Relaxed structures: Cmcm BaPdS2(110) on P63/mmc GaSe(0001)

2 cells of BaPdS2(110) on 6 of GaSe(0001), with [1-10] along [1-100]; the film is strained by +3.0% and +0.6% in the plane and −1.0% along its normal. The learned potential PET-MAD placed the film on the substrate, for up to three pairs of terminations. DFT then relaxed up to 6 Å on each side of the interface, with the rest of the substrate held and the rest of the film rigid, and the same atoms of each slab alone.

The interface (16 Ba, 36 Ga, 16 Pd, 32 S and 36 Se atoms), relaxed in r2SCAN+rVV10:
136
Lattice="0 6.5082 0 -11.2725 0 0 0 0 57.6" pbc="T T F"
Se -7.516 2.173 6.532
Se -3.759 2.173 6.532
Se -0.001 2.173 6.532
Se -9.395 5.427 6.532
Se -5.637 5.427 6.532
Se -1.88 5.427 6.532
Ga -9.396 1.087 7.695
Ga -5.638 1.087 7.695
Ga -1.881 1.087 7.695
Ga -7.517 4.341 7.695
Ga -3.76 4.341 7.695
Ga -0.002 4.341 7.695
Ga -9.393 1.084 10.136
Ga -5.635 1.084 10.136
Ga -1.878 1.084 10.136
Ga -7.514 4.339 10.136
Ga -3.756 4.339 10.136
Ga 0.001 4.339 10.136
Se -7.515 2.169 11.297
Se -3.757 2.169 11.297
Se 0 2.169 11.297
Se -9.394 5.423 11.297
Se -5.636 5.423 11.297
Se -1.879 5.423 11.297
Se -9.394 1.085 14.557
Se -5.636 1.085 14.557
Se -1.879 1.085 14.557
Se -7.515 4.339 14.557
Se -3.757 4.339 14.557
Se 0 4.339 14.557
Ga -7.515 2.169 15.716
Ga -3.757 2.169 15.716
Ga 0 2.169 15.716
Ga -9.394 5.423 15.716
Ga -5.636 5.423 15.716
Ga -1.879 5.423 15.716
Ga -7.515 2.169 18.15
Ga -3.757 2.169 18.15
Ga 0 2.169 18.15
Ga -9.394 5.423 18.15
Ga -5.636 5.423 18.15
Ga -1.879 5.423 18.15
Se -9.394 1.085 19.309
Se -5.636 1.085 19.309
Se -1.879 1.085 19.309
Se -7.515 4.339 19.309
Se -3.757 4.339 19.309
Se 0 4.339 19.309
Se -7.515 2.169 22.569
Se -3.757 2.169 22.569
Se 0 2.169 22.569
Se -9.394 5.423 22.569
Se -5.636 5.423 22.569
Se -1.879 5.423 22.569
Ga -9.397 1.084 23.733
Ga -5.633 1.084 23.736
Ga -1.879 1.087 23.739
Ga -11.267 4.336 23.718
Ga -7.516 4.347 23.712
Ga -3.763 4.333 23.718
Ga -11.246 4.332 26.14
Ga -3.782 4.318 26.139
Ga -7.52 4.382 26.129
Ga -9.406 1.072 26.177
Ga -5.623 1.076 26.184
Ga -1.883 1.097 26.189
Se -7.518 2.205 27.278
Se 0.001 2.18 27.346
Se -9.393 5.422 27.349
Se -5.635 5.412 27.337
Se -1.885 5.39 27.267
Se -3.758 2.175 27.361
S -7.28 0.367 30.294
S -1.622 0.415 30.318
Ba -7.271 3.751 30.491
Ba -1.631 3.769 30.491
S -10.099 4.991 31.31
S -4.441 4.997 31.289
Pd -8.688 0.245 32.147
Pd -5.855 0.241 32.136
Pd -3.049 0.266 32.15
Pd -0.215 0.27 32.162
S -7.267 1.966 32.978
S -1.637 1.986 32.993
S -10.079 0.197 34.096
S -4.46 0.195 34.083
Ba -10.086 3.501 34.176
Ba -4.454 3.5 34.168
Ba -7.269 0.679 35.842
Ba -1.632 0.679 35.842
S -7.268 3.949 35.925
S -1.632 3.949 35.925
S -10.086 2.208 37.045
S -4.45 2.208 37.045
Pd -8.674 3.946 37.835
Pd -3.037 3.946 37.835
Pd -5.857 3.957 37.827
Pd -0.221 3.957 37.827
S -7.268 5.696 38.617
S -1.632 5.696 38.617
S -10.086 3.954 39.737
S -4.45 3.954 39.737
Ba -10.087 0.717 39.82
Ba -4.45 0.717 39.82
Ba -7.269 4.422 41.505
Ba -1.632 4.422 41.505
S -7.268 1.184 41.588
S -1.632 1.184 41.588
S -10.086 5.951 42.708
S -4.45 5.951 42.708
Pd -8.674 1.181 43.498
Pd -5.857 1.192 43.49
Pd -3.037 1.181 43.498
Pd -0.221 1.192 43.49
S -7.268 2.931 44.28
S -1.632 2.931 44.28
S -10.086 1.189 45.4
S -4.45 1.189 45.4
Ba -10.087 4.46 45.483
Ba -4.45 4.46 45.483
Ba -7.266 1.62 47.14
Ba -1.63 1.62 47.14
S -7.267 4.934 47.231
S -1.631 4.934 47.231
S -10.083 3.124 48.344
S -4.447 3.124 48.344
Pd -8.666 4.85 49.188
Pd -5.862 4.854 49.184
Pd -3.03 4.85 49.188
Pd -0.226 4.854 49.184
S -7.265 0.127 50.025
S -1.629 0.127 50.025
Ba -10.084 1.33 50.817
Ba -4.448 1.33 50.817
S -10.085 4.699 51.055
S -4.449 4.699 51.055

The strained slab of Cmcm BaPdS2(110) alone (16 Ba, 16 Pd and 32 S atoms), relaxed in r2SCAN+rVV10:
64
Lattice="0 6.5082 0 -11.2725 0 0 0 0 34.56" pbc="T T F"
S -7.264 0.412 6.901
S -1.627 0.412 6.901
Ba -7.264 3.786 7.149
Ba -1.627 3.786 7.149
S -10.082 5.003 7.913
S -4.445 5.003 7.912
Pd -8.679 0.269 8.754
Pd -5.848 0.269 8.753
Pd -3.043 0.269 8.753
Pd -0.212 0.269 8.754
S -7.263 1.984 9.606
S -1.628 1.984 9.605
S -10.082 0.2 10.694
S -4.446 0.199 10.693
Ba -10.085 3.5 10.796
Ba -4.448 3.498 10.795
Ba -7.268 0.664 12.458
Ba -1.632 0.664 12.458
S -7.267 3.935 12.54
S -1.631 3.935 12.54
S -10.085 2.194 13.661
S -4.449 2.194 13.661
Pd -5.856 3.943 14.443
Pd -0.22 3.943 14.443
Pd -8.673 3.932 14.45
Pd -3.037 3.932 14.45
S -7.267 5.682 15.233
S -1.631 5.682 15.233
Ba -10.086 0.703 16.436
Ba -4.449 0.703 16.436
S -10.085 3.939 16.353
S -4.449 3.939 16.353
Ba -7.268 4.408 18.121
Ba -1.632 4.408 18.121
S -7.267 1.17 18.203
S -1.631 1.17 18.203
S -10.085 5.937 19.323
S -4.449 5.937 19.323
Pd -8.673 1.167 20.113
Pd -5.856 1.178 20.106
Pd -3.037 1.167 20.113
Pd -0.22 1.178 20.106
S -7.267 2.917 20.896
S -1.631 2.917 20.896
S -10.085 1.175 22.016
S -4.449 1.175 22.016
Ba -10.086 4.446 22.099
Ba -4.449 4.446 22.099
Ba -7.266 1.606 23.755
Ba -1.629 1.606 23.755
S -7.266 4.92 23.847
S -1.63 4.92 23.847
S -10.082 3.11 24.959
S -4.446 3.11 24.959
Pd -8.665 4.836 25.803
Pd -5.861 4.84 25.799
Pd -3.029 4.836 25.803
Pd -0.225 4.84 25.799
S -7.264 0.113 26.641
S -1.628 0.113 26.641
Ba -10.083 1.316 27.432
Ba -4.447 1.316 27.432
S -10.085 4.684 27.671
S -4.448 4.684 27.671
